Relaxed structures from a DFT study of Cr at the (10-12)[1-210] symmetric tilt grain boundary in hcp Ru

They can include metastable forms and reference structures, such as a clean host or a free molecule. Learned potentials proposed many of the starting structures, and made any amorphous part.

A periodic cell (CrRu127, net moment 0.6 μB), relaxed in r2SCAN with the first 24 atoms held:
128
Lattice="5.4082 6.3328 0 -5.4082 6.3328 0 0 0 25.3881" pbc="T T T"
Ru 0 1.257 0
Ru -2.704 3.847 0
Ru 0 3.847 0
Ru 2.704 3.847 0
Ru -2.704 7.59 0
Ru 0 7.59 0
Ru 2.704 7.59 0
Ru 0 10.18 0
Ru -4.056 5.699 1.309
Ru -1.352 5.699 1.309
Ru 1.352 5.699 1.309
Ru 4.056 5.699 1.309
Ru -1.352 2.967 1.952
Ru 1.352 2.968 1.952
Ru -1.352 9.3 1.952
Ru 1.352 9.3 1.952
Ru -1.352 2.967 23.436
Ru 1.352 2.968 23.436
Ru -1.352 9.3 23.436
Ru 1.352 9.3 23.436
Ru -4.056 5.699 24.079
Ru -1.352 5.699 24.079
Ru 1.352 5.699 24.079
Ru 4.056 5.699 24.079
Ru 0 0.971 2.924
Ru -2.704 7.304 2.923
Ru 0.001 7.303 2.924
Ru 2.704 7.304 2.924
Ru -2.704 4.723 3.446
Ru 0.001 4.723 3.447
Ru 2.705 4.723 3.448
Ru 0.001 11.056 3.447
Ru -1.352 2.731 4.535
Ru 1.352 2.732 4.536
Ru -1.352 9.065 4.536
Ru 1.351 9.064 4.535
Ru -4.055 6.475 5.03
Ru -1.351 6.475 5.03
Ru 1.354 6.473 5.031
Ru 4.056 6.473 5.031
Ru -2.703 4.461 6.08
Ru 0.001 4.462 6.08
Ru 2.706 4.459 6.087
Ru 0.001 10.795 6.08
Ru 0.002 1.863 6.627
Ru -2.703 8.194 6.627
Ru 0 8.196 6.627
Ru 2.705 8.194 6.627
Ru -4.055 6.183 7.675
Ru -1.35 6.183 7.675
Ru 1.352 6.182 7.678
Ru 4.059 6.182 7.678
Ru -1.349 3.59 8.167
Ru 1.356 3.596 8.182
Ru -1.351 9.929 8.182
Ru 1.354 9.922 8.167
Ru 0.003 1.599 9.263
Ru -2.702 7.935 9.265
Ru 0.002 7.932 9.263
Ru 2.706 7.929 9.255
Ru 2.706 5.346 9.784
Ru -2.702 5.358 9.783
Ru 0.005 5.352 9.786
Ru -0.001 11.684 9.785
Ru -1.353 3.362 10.74
Ru 1.356 9.694 10.74
Ru 1.374 3.346 10.79
Ru -1.371 9.678 10.79
Ru -4.04 6.981 11.391
Ru -1.362 6.981 11.391
Ru 1.355 6.957 11.384
Ru 4.06 6.958 11.384
Ru -0.025 2.476 12.695
Ru 2.709 5.013 12.691
Ru -2.7 5.082 12.692
Ru 0.003 5.066 12.692
Cr -2.701 8.808 12.695
Ru 0.032 8.809 12.695
Ru 2.707 8.81 12.694
Ru 0.005 11.399 12.693
Ru -4.041 6.979 13.996
Ru -1.363 6.979 13.996
Ru 1.354 6.955 14.002
Ru 4.059 6.956 14.003
Ru 1.375 3.347 14.598
Ru -1.353 3.363 14.648
Ru -1.371 9.679 14.598
Ru 1.357 9.696 14.648
Ru 2.707 5.347 15.606
Ru -2.702 5.359 15.607
Ru 0.005 5.353 15.604
Ru -0.001 11.685 15.605
Ru 0.003 1.6 16.123
Ru -2.702 7.936 16.121
Ru 0.001 7.933 16.123
Ru 2.706 7.93 16.131
Ru -1.351 3.59 17.221
Ru 1.355 3.596 17.206
Ru -1.352 9.929 17.206
Ru 1.353 9.922 17.221
Ru -4.055 6.185 17.713
Ru -1.35 6.185 17.713
Ru 1.352 6.184 17.71
Ru 4.059 6.184 17.71
Ru 0.003 1.863 18.762
Ru -2.702 8.194 18.762
Ru 0 8.196 18.762
Ru 2.706 8.194 18.762
Ru -2.703 4.462 19.307
Ru 0.001 4.463 19.306
Ru 2.705 4.46 19.299
Ru 0.001 10.796 19.306
Ru -4.055 6.474 20.357
Ru -1.351 6.474 20.357
Ru 1.354 6.472 20.357
Ru 4.056 6.472 20.357
Ru -1.351 2.732 20.853
Ru 1.353 2.732 20.852
Ru -1.351 9.065 20.852
Ru 1.353 9.065 20.853
Ru -2.703 4.723 21.943
Ru 0.001 4.723 21.942
Ru 2.705 4.723 21.941
Ru 0.001 11.056 21.942
Ru 0 0.971 22.462
Ru -2.704 7.304 22.462
Ru 0.001 7.304 22.462
Ru 2.704 7.304 22.463

A periodic cell (CrRu127, net moment 0.7 μB), relaxed in r2SCAN with the first 24 atoms held:
128
Lattice="5.4082 6.3328 0 -5.4082 6.3328 0 0 0 25.3881" pbc="T T T"
Ru 0 1.257 0
Ru -2.704 3.847 0
Ru 0 3.847 0
Ru 2.704 3.847 0
Ru -2.704 7.59 0
Ru 0 7.59 0
Ru 2.704 7.59 0
Ru 0 10.18 0
Ru -4.056 5.699 1.309
Ru -1.352 5.699 1.309
Ru 1.352 5.699 1.309
Ru 4.056 5.699 1.309
Ru -1.352 2.967 1.952
Ru 1.352 2.968 1.952
Ru -1.352 9.3 1.952
Ru 1.352 9.3 1.952
Ru -1.352 2.967 23.436
Ru 1.352 2.968 23.436
Ru -1.352 9.3 23.436
Ru 1.352 9.3 23.436
Ru -4.056 5.699 24.079
Ru -1.352 5.699 24.079
Ru 1.352 5.699 24.079
Ru 4.056 5.699 24.079
Ru 0.001 0.97 2.923
Ru -2.703 7.304 2.923
Ru 0 7.304 2.923
Ru 2.704 7.303 2.923
Ru -2.703 4.722 3.446
Ru 0 4.722 3.446
Ru 2.704 4.723 3.446
Ru 0.001 11.056 3.446
Ru -1.352 2.728 4.535
Ru 1.352 2.73 4.534
Ru -1.352 9.062 4.533
Ru 1.352 9.063 4.534
Ru -4.056 6.473 5.029
Ru -1.351 6.472 5.028
Ru 1.354 6.472 5.029
Ru 4.057 6.472 5.029
Ru -2.703 4.46 6.078
Ru 0.001 4.459 6.078
Ru 2.704 4.464 6.08
Ru 0.003 10.797 6.08
Ru 0.001 1.859 6.623
Ru -2.701 8.196 6.623
Ru -0.001 8.196 6.623
Ru 2.705 8.192 6.623
Ru -4.056 6.179 7.673
Ru -1.351 6.181 7.67
Ru 1.355 6.179 7.673
Ru 4.058 6.17 7.682
Ru -1.35 3.589 8.164
Ru 1.357 3.587 8.166
Ru -1.35 9.922 8.188
Ru 1.352 9.919 8.166
Ru 0.001 1.599 9.251
Ru -2.704 7.936 9.26
Ru 0.005 7.936 9.259
Ru 2.707 7.931 9.251
Ru 2.715 5.335 9.79
Ru -2.701 5.353 9.775
Ru 0.001 5.353 9.775
Ru -0.007 11.668 9.79
Ru -1.351 3.357 10.741
Ru 1.355 3.353 10.739
Cr -1.351 9.699 10.736
Ru 1.351 9.686 10.739
Ru -1.349 6.943 11.383
Ru -4.053 6.961 11.381
Ru 1.356 6.962 11.381
Ru 4.059 6.953 11.385
Ru -0.006 2.479 12.692
Ru -2.7 5.066 12.7
Ru 0.005 5.067 12.7
Ru 2.708 5.074 12.686
Ru -2.675 8.82 12.662
Ru -0.022 8.82 12.662
Ru 2.716 8.812 12.692
Ru 0.005 11.407 12.687
Ru -4.052 6.971 14.003
Ru -1.35 6.967 13.991
Ru 1.354 6.97 14.003
Ru 4.058 6.959 14
Ru -1.35 3.364 14.644
Ru 1.358 3.359 14.63
Ru -1.35 9.693 14.631
Ru 1.351 9.692 14.63
Ru -2.704 5.355 15.61
Ru 0.004 5.355 15.61
Ru 2.705 5.358 15.61
Ru 0.003 11.691 15.61
Ru 0.003 1.605 16.133
Ru -2.702 7.937 16.129
Ru 0.002 7.937 16.129
Ru 2.705 7.937 16.133
Ru -1.351 3.594 17.22
Ru 1.354 3.597 17.218
Ru -1.351 9.927 17.218
Ru 1.353 9.929 17.218
Ru -4.055 6.187 17.715
Ru -1.35 6.187 17.715
Ru 1.353 6.187 17.715
Ru 4.058 6.188 17.715
Ru 0.002 1.865 18.767
Ru -2.702 8.198 18.766
Ru 0.001 8.198 18.766
Ru 2.705 8.198 18.767
Ru -2.703 4.465 19.308
Ru 0.001 4.464 19.308
Ru 2.705 4.464 19.307
Ru 0.001 10.797 19.307
Ru -4.055 6.475 20.36
Ru -1.351 6.475 20.359
Ru 1.353 6.475 20.36
Ru 4.057 6.474 20.359
Ru -1.351 2.734 20.854
Ru 1.353 2.734 20.854
Ru -1.351 9.067 20.854
Ru 1.353 9.067 20.854
Ru -2.704 4.724 21.944
Ru 0.001 4.724 21.944
Ru 2.705 4.724 21.943
Ru 0.001 11.057 21.943
Ru 0 0.972 22.465
Ru -2.704 7.305 22.464
Ru 0 7.304 22.464
Ru 2.705 7.305 22.465

A periodic cell (CrRu127, net moment 0.9 μB), relaxed in r2SCAN with the first 24 atoms held:
128
Lattice="5.4082 6.3328 0 -5.4082 6.3328 0 0 0 25.3881" pbc="T T T"
Ru 0 1.257 0
Ru -2.704 3.847 0
Ru 0 3.847 0
Ru 2.704 3.847 0
Ru -2.704 7.59 0
Ru 0 7.59 0
Ru 2.704 7.59 0
Ru 0 10.18 0
Ru -4.056 5.699 1.309
Ru -1.352 5.699 1.309
Ru 1.352 5.699 1.309
Ru 4.056 5.699 1.309
Ru -1.352 2.967 1.952
Ru 1.352 2.968 1.952
Ru -1.352 9.3 1.952
Ru 1.352 9.3 1.952
Ru -1.352 2.967 23.436
Ru 1.352 2.968 23.436
Ru -1.352 9.3 23.436
Ru 1.352 9.3 23.436
Ru -4.056 5.699 24.079
Ru -1.352 5.699 24.079
Ru 1.352 5.699 24.079
Ru 4.056 5.699 24.079
Ru 0.001 0.973 2.92
Ru -2.704 7.305 2.92
Ru 0 7.305 2.92
Ru 2.705 7.304 2.924
Ru -2.704 4.721 3.449
Ru 0 4.725 3.445
Ru 2.705 4.724 3.446
Ru 0.001 11.058 3.446
Ru -1.352 2.733 4.533
Ru 1.352 2.735 4.532
Ru -1.352 9.067 4.532
Ru 1.352 9.066 4.533
Ru -4.056 6.478 5.025
Ru -1.351 6.478 5.025
Ru 1.353 6.479 5.026
Ru 4.056 6.479 5.026
Ru -2.703 4.465 6.075
Ru 0 4.464 6.079
Ru 2.705 4.467 6.08
Ru 0.002 10.797 6.079
Ru 0.003 1.872 6.622
Ru -2.703 8.201 6.623
Ru -0.001 8.204 6.622
Ru 2.706 8.191 6.63
Ru -4.054 6.186 7.67
Ru -1.352 6.186 7.67
Ru 1.358 6.185 7.678
Ru 4.053 6.184 7.679
Ru -1.349 3.593 8.161
Ru 1.359 3.597 8.167
Ru -1.355 9.93 8.167
Ru 1.354 9.926 8.161
Ru 0.002 1.603 9.257
Ru -2.702 7.945 9.255
Ru 0.002 7.936 9.257
Ru 2.706 7.919 9.252
Ru -2.702 5.357 9.778
Ru 0.001 5.362 9.773
Cr 2.706 5.363 9.764
Ru 0.003 11.694 9.773
Ru -1.35 3.358 10.739
Ru 1.369 3.393 10.743
Ru -1.366 9.726 10.743
Ru 1.353 9.691 10.739
Ru 1.355 6.945 11.375
Ru 4.059 6.945 11.375
Ru -4.053 6.953 11.391
Ru -1.35 6.953 11.391
Ru 0.001 2.474 12.683
Ru 2.708 5.049 12.711
Ru -2.7 5.066 12.691
Ru 0.004 5.062 12.7
Ru -2.701 8.807 12.684
Ru 0.006 8.807 12.683
Ru 2.707 8.805 12.685
Ru 0.004 11.395 12.7
Ru -4.054 6.959 14.006
Ru -1.35 6.959 14.007
Ru 1.355 6.959 14.002
Ru 4.058 6.96 14.002
Ru 1.355 3.35 14.638
Ru -1.35 3.35 14.639
Ru -1.35 9.683 14.638
Ru 1.355 9.683 14.639
Ru -2.702 5.347 15.612
Ru 0.002 5.348 15.611
Ru 2.706 5.347 15.609
Ru 0.002 11.68 15.611
Ru 0 1.596 16.135
Ru -2.702 7.928 16.134
Ru 0.003 7.929 16.135
Ru 2.706 7.929 16.134
Ru -1.351 3.588 17.221
Ru 1.353 3.588 17.221
Ru -1.351 9.921 17.221
Ru 1.353 9.921 17.221
Ru -4.055 6.181 17.716
Ru -1.35 6.181 17.716
Ru 1.353 6.181 17.717
Ru 4.058 6.18 17.717
Ru 0.001 1.86 18.769
Ru -2.703 8.192 18.768
Ru 0.001 8.193 18.769
Ru 2.705 8.192 18.769
Ru -2.703 4.459 19.309
Ru 0.001 4.459 19.309
Ru 2.705 4.459 19.309
Ru 0.001 10.792 19.309
Ru -4.056 6.471 20.361
Ru -1.351 6.471 20.361
Ru 1.353 6.471 20.361
Ru 4.057 6.471 20.361
Ru -1.351 2.731 20.855
Ru 1.353 2.731 20.855
Ru -1.351 9.063 20.855
Ru 1.353 9.064 20.855
Ru -2.704 4.722 21.944
Ru 0.001 4.722 21.944
Ru 2.705 4.722 21.944
Ru 0 11.055 21.944
Ru 0.001 0.971 22.465
Ru -2.704 7.304 22.465
Ru 0 7.303 22.465
Ru 2.704 7.304 22.465

A periodic cell (CrRu127, net moment 0.8 μB), relaxed in r2SCAN with the first 24 atoms held:
128
Lattice="5.4082 6.3328 0 -5.4082 6.3328 0 0 0 25.3881" pbc="T T T"
Ru 0 1.257 0
Ru -2.704 3.847 0
Ru 0 3.847 0
Ru 2.704 3.847 0
Ru -2.704 7.59 0
Ru 0 7.59 0
Ru 2.704 7.59 0
Ru 0 10.18 0
Ru -4.056 5.699 1.309
Ru -1.352 5.699 1.309
Ru 1.352 5.699 1.309
Ru 4.056 5.699 1.309
Ru -1.352 2.967 1.952
Ru 1.352 2.968 1.952
Ru -1.352 9.3 1.952
Ru 1.352 9.3 1.952
Ru -1.352 2.967 23.436
Ru 1.352 2.968 23.436
Ru -1.352 9.3 23.436
Ru 1.352 9.3 23.436
Ru -4.056 5.699 24.079
Ru -1.352 5.699 24.079
Ru 1.352 5.699 24.079
Ru 4.056 5.699 24.079
Ru 0.001 0.974 2.92
Ru -2.704 7.306 2.921
Ru 0.001 7.306 2.921
Ru 2.704 7.306 2.92
Ru -2.704 4.727 3.445
Ru 0.001 4.727 3.445
Ru 2.705 4.726 3.445
Ru 0 11.059 3.445
Ru -1.352 2.736 4.531
Ru 1.352 2.736 4.532
Ru -1.352 9.067 4.535
Ru 1.352 9.069 4.532
Ru -4.055 6.48 5.026
Ru -1.351 6.478 5.026
Ru 1.352 6.48 5.026
Ru 4.057 6.476 5.028
Ru -2.702 4.468 6.077
Ru -0.001 4.468 6.077
Ru 2.705 4.467 6.077
Ru 0.001 10.8 6.077
Ru 0.002 1.869 6.62
Ru -2.703 8.203 6.625
Ru 0.001 8.203 6.625
Ru 2.705 8.201 6.621
Ru -4.054 6.187 7.674
Ru -1.351 6.187 7.676
Ru 1.352 6.187 7.674
Ru 4.058 6.189 7.67
Ru -1.35 3.597 8.167
Ru 1.354 3.599 8.164
Ru -1.35 9.927 8.17
Ru 1.355 9.932 8.164
Ru 0.002 1.607 9.252
Ru -2.696 7.946 9.263
Ru -0.005 7.946 9.263
Ru 2.705 7.94 9.252
Ru -2.695 5.367 9.788
Ru -0.006 5.367 9.788
Ru 2.704 5.362 9.77
Ru 0.005 11.695 9.769
Ru -1.351 3.368 10.746
Ru 1.351 3.364 10.744
Ru -1.351 9.704 10.739
Ru 1.355 9.696 10.744
Cr -1.35 6.921 11.39
Ru -4.055 6.957 11.388
Ru 1.356 6.957 11.388
Ru 4.059 6.958 11.387
Ru 0.002 2.476 12.692
Ru -2.7 5.069 12.7
Ru 0.004 5.068 12.699
Ru 2.712 5.061 12.69
Ru -2.694 8.787 12.674
Ru -0.004 8.787 12.674
Ru 2.708 8.809 12.691
Ru 0 11.393 12.691
Ru -4.051 6.95 13.999
Ru -1.35 6.959 13.998
Ru 1.351 6.95 13.999
Ru 4.058 6.955 14.004
Ru 1.361 3.349 14.638
Ru -1.35 3.353 14.642
Ru -1.35 9.669 14.632
Ru 1.347 9.681 14.638
Ru -2.703 5.345 15.611
Ru 0.003 5.345 15.611
Ru 2.709 5.343 15.609
Ru -0.001 11.676 15.609
Ru 0.003 1.593 16.133
Ru -2.704 7.931 16.135
Ru 0.004 7.931 16.135
Ru 2.705 7.926 16.133
Ru -1.351 3.585 17.221
Ru 1.353 3.585 17.219
Ru -1.351 9.922 17.22
Ru 1.353 9.918 17.219
Ru -4.056 6.178 17.715
Ru -1.351 6.178 17.717
Ru 1.355 6.178 17.715
Ru 4.058 6.177 17.713
Ru 0.001 1.858 18.768
Ru -2.703 8.19 18.768
Ru 0.002 8.191 18.768
Ru 2.706 8.191 18.768
Ru -2.703 4.459 19.308
Ru 0.001 4.459 19.308
Ru 2.705 4.458 19.308
Ru 0.001 10.791 19.308
Ru -4.056 6.47 20.36
Ru -1.351 6.469 20.361
Ru 1.353 6.47 20.36
Ru 4.057 6.47 20.361
Ru -1.351 2.729 20.855
Ru 1.353 2.73 20.855
Ru -1.351 9.062 20.855
Ru 1.353 9.063 20.855
Ru -2.704 4.721 21.944
Ru 0.001 4.721 21.944
Ru 2.705 4.721 21.944
Ru 0.001 11.054 21.943
Ru 0 0.971 22.466
Ru -2.704 7.303 22.465
Ru 0 7.303 22.465
Ru 2.705 7.304 22.466

A periodic cell (CrRu127, net moment 1.2 μB), relaxed in r2SCAN with the first 24 atoms held:
128
Lattice="5.4082 6.3328 0 -5.4082 6.3328 0 0 0 25.3881" pbc="T T T"
Ru 0 1.257 0
Ru -2.704 3.847 0
Ru 0 3.847 0
Ru 2.704 3.847 0
Ru -2.704 7.59 0
Ru 0 7.59 0
Ru 2.704 7.59 0
Ru 0 10.18 0
Ru -4.056 5.699 1.309
Ru -1.352 5.699 1.309
Ru 1.352 5.699 1.309
Ru 4.056 5.699 1.309
Ru -1.352 2.967 1.952
Ru 1.352 2.968 1.952
Ru -1.352 9.3 1.952
Ru 1.352 9.3 1.952
Ru -1.352 2.967 23.436
Ru 1.352 2.968 23.436
Ru -1.352 9.3 23.436
Ru 1.352 9.3 23.436
Ru -4.056 5.699 24.079
Ru -1.352 5.699 24.079
Ru 1.352 5.699 24.079
Ru 4.056 5.699 24.079
Ru 0 0.972 2.919
Ru -2.704 7.303 2.921
Ru 0.001 7.304 2.919
Ru 2.704 7.301 2.925
Ru -2.704 4.724 3.445
Ru 0.001 4.722 3.449
Ru 2.705 4.724 3.446
Ru 0 11.055 3.449
Ru -1.353 2.732 4.532
Ru 1.351 2.737 4.532
Ru -1.35 9.069 4.532
Ru 1.352 9.064 4.532
Ru -4.054 6.478 5.025
Ru -1.353 6.478 5.025
Ru 1.353 6.474 5.026
Ru 4.056 6.474 5.026
Ru -2.703 4.463 6.077
Ru -0.002 4.466 6.074
Ru 2.705 4.455 6.081
Ru 0.004 10.799 6.074
Ru 0.004 1.864 6.623
Ru -2.703 8.2 6.629
Ru -0.001 8.197 6.623
Ru 2.705 8.195 6.622
Ru -4.056 6.189 7.676
Ru -1.35 6.189 7.676
Ru 1.354 6.185 7.669
Ru 4.057 6.185 7.669
Ru -1.35 3.593 8.164
Ru 1.359 3.588 8.158
Ru -1.355 9.92 8.158
Ru 1.354 9.925 8.164
Ru 0.006 1.596 9.247
Ru -0.003 7.929 9.247
Cr -2.702 7.938 9.26
Ru 2.706 7.931 9.252
Ru 2.706 5.348 9.774
Ru -2.703 5.364 9.783
Ru -0.001 5.353 9.772
Ru 0.005 11.686 9.772
Ru 1.363 3.348 10.733
Ru -1.352 3.359 10.743
Ru -1.361 9.682 10.733
Ru 1.354 9.691 10.743
Ru -4.057 6.955 11.382
Ru -1.345 6.955 11.382
Ru 1.354 6.956 11.382
Ru 4.06 6.955 11.382
Ru 0.003 2.477 12.688
Ru -2.7 5.067 12.666
Ru 0.003 5.064 12.695
Ru 2.708 5.06 12.692
Ru -2.701 8.804 12.689
Ru 0.003 8.809 12.688
Ru 2.707 8.807 12.693
Ru 0.005 11.397 12.697
Ru -4.053 6.955 14.003
Ru -1.35 6.955 14.003
Ru 1.354 6.956 14.002
Ru 4.059 6.956 14.002
Ru -1.349 3.355 14.643
Ru 1.355 3.354 14.641
Ru -1.351 9.687 14.641
Ru 1.353 9.688 14.643
Ru -2.702 5.351 15.616
Ru 0.002 5.35 15.614
Ru 2.706 5.35 15.613
Ru 0.002 11.683 15.614
Ru 0.001 1.6 16.134
Ru -2.702 7.931 16.134
Ru 0.003 7.933 16.134
Ru 2.706 7.932 16.135
Ru -1.351 3.59 17.224
Ru 1.353 3.59 17.222
Ru -1.351 9.923 17.222
Ru 1.353 9.923 17.224
Ru -4.055 6.182 17.718
Ru -1.351 6.182 17.718
Ru 1.354 6.182 17.718
Ru 4.058 6.182 17.718
Ru 0.002 1.861 18.769
Ru -2.703 8.194 18.769
Ru 0.001 8.194 18.769
Ru 2.706 8.194 18.77
Ru -2.703 4.461 19.31
Ru 0.001 4.461 19.31
Ru 2.705 4.461 19.31
Ru 0.001 10.794 19.31
Ru -4.055 6.472 20.362
Ru -1.351 6.472 20.362
Ru 1.353 6.472 20.362
Ru 4.057 6.472 20.362
Ru -1.351 2.732 20.856
Ru 1.353 2.732 20.856
Ru -1.351 9.065 20.856
Ru 1.353 9.064 20.856
Ru -2.703 4.723 21.945
Ru 0.001 4.723 21.945
Ru 2.705 4.723 21.945
Ru 0.001 11.056 21.945
Ru 0.001 0.971 22.465
Ru -2.704 7.304 22.466
Ru 0 7.304 22.466
Ru 2.704 7.304 22.466

A periodic cell (CrRu127, net moment 1.2 μB), relaxed in r2SCAN with the first 24 atoms held:
128
Lattice="5.4082 6.3328 0 -5.4082 6.3328 0 0 0 25.3881" pbc="T T T"
Ru 0 1.257 0
Ru -2.704 3.847 0
Ru 0 3.847 0
Ru 2.704 3.847 0
Ru -2.704 7.59 0
Ru 0 7.59 0
Ru 2.704 7.59 0
Ru 0 10.18 0
Ru -4.056 5.699 1.309
Ru -1.352 5.699 1.309
Ru 1.352 5.699 1.309
Ru 4.056 5.699 1.309
Ru -1.352 2.967 1.952
Ru 1.352 2.968 1.952
Ru -1.352 9.3 1.952
Ru 1.352 9.3 1.952
Ru -1.352 2.967 23.436
Ru 1.352 2.968 23.436
Ru -1.352 9.3 23.436
Ru 1.352 9.3 23.436
Ru -4.056 5.699 24.079
Ru -1.352 5.699 24.079
Ru 1.352 5.699 24.079
Ru 4.056 5.699 24.079
Ru 0.001 0.972 2.919
Ru -2.704 7.304 2.921
Ru 0 7.304 2.919
Ru 2.704 7.304 2.919
Ru -2.704 4.724 3.444
Ru 0 4.724 3.444
Ru 2.705 4.723 3.444
Ru 0.001 11.057 3.444
Ru -1.352 2.733 4.53
Ru 1.352 2.733 4.532
Ru -1.352 9.065 4.531
Ru 1.352 9.066 4.53
Ru -4.055 6.476 5.024
Ru -1.352 6.476 5.024
Ru 1.352 6.475 5.023
Ru 4.057 6.475 5.023
Ru -2.703 4.459 6.078
Ru 0 4.462 6.074
Ru 2.705 4.462 6.074
Ru 0.002 10.795 6.074
Ru 0.001 1.861 6.622
Ru -2.703 8.195 6.62
Ru 0.001 8.194 6.622
Ru 2.705 8.196 6.62
Ru -4.054 6.182 7.671
Ru -1.352 6.182 7.67
Ru 1.351 6.185 7.664
Ru 4.06 6.185 7.664
Ru -1.35 3.591 8.164
Ru 1.355 3.592 8.16
Ru -1.351 9.925 8.16
Ru 1.355 9.924 8.163
Ru 0 7.933 9.25
Ru 0.004 1.6 9.25
Ru -2.702 7.931 9.252
Ru 2.706 7.927 9.253
Ru -2.702 5.349 9.779
Ru 0.004 5.354 9.777
Ru 2.706 5.356 9.762
Ru 0 11.686 9.777
Ru -1.35 3.36 10.745
Ru 1.351 3.36 10.742
Ru -1.348 9.692 10.742
Ru 1.353 9.693 10.744
Ru -4.055 6.955 11.385
Ru -1.348 6.955 11.385
Ru 1.356 6.97 11.368
Ru 4.058 6.97 11.368
Ru 0.008 2.474 12.695
Ru -2.7 5.059 12.691
Ru 0.019 5.056 12.691
Cr 2.709 5.055 12.692
Ru -2.701 8.82 12.695
Ru 0 8.807 12.695
Ru 2.707 8.803 12.695
Ru -0.01 11.389 12.69
Ru -4.056 6.952 14.002
Ru -1.348 6.953 14.002
Ru 1.355 6.967 14.018
Ru 4.058 6.968 14.018
Ru -1.349 3.362 14.643
Ru 1.352 3.362 14.646
Ru -1.347 9.694 14.646
Ru 1.354 9.695 14.643
Ru -2.702 5.35 15.612
Ru 0.004 5.355 15.614
Ru 2.707 5.357 15.627
Ru 0 11.688 15.614
Ru 0.003 1.601 16.136
Ru -2.702 7.933 16.134
Ru 0.001 7.934 16.136
Ru 2.706 7.928 16.133
Ru -1.351 3.591 17.225
Ru 1.354 3.592 17.228
Ru -1.351 9.925 17.228
Ru 1.353 9.924 17.225
Ru -4.054 6.185 17.718
Ru -1.352 6.184 17.718
Ru 1.351 6.187 17.724
Ru 4.06 6.187 17.724
Ru 0.002 1.862 18.767
Ru -2.702 8.195 18.769
Ru 0.001 8.194 18.767
Ru 2.706 8.196 18.769
Ru -2.703 4.46 19.309
Ru 0 4.463 19.312
Ru 2.705 4.463 19.313
Ru 0.002 10.796 19.312
Ru -4.055 6.475 20.364
Ru -1.352 6.475 20.364
Ru 1.353 6.474 20.364
Ru 4.057 6.474 20.365
Ru -1.351 2.734 20.858
Ru 1.353 2.733 20.856
Ru -1.35 9.066 20.856
Ru 1.353 9.066 20.858
Ru -2.703 4.724 21.945
Ru 0.001 4.724 21.945
Ru 2.705 4.723 21.945
Ru 0.001 11.057 21.945
Ru 0 0.972 22.467
Ru -2.704 7.304 22.465
Ru 0 7.304 22.467
Ru 2.704 7.305 22.467
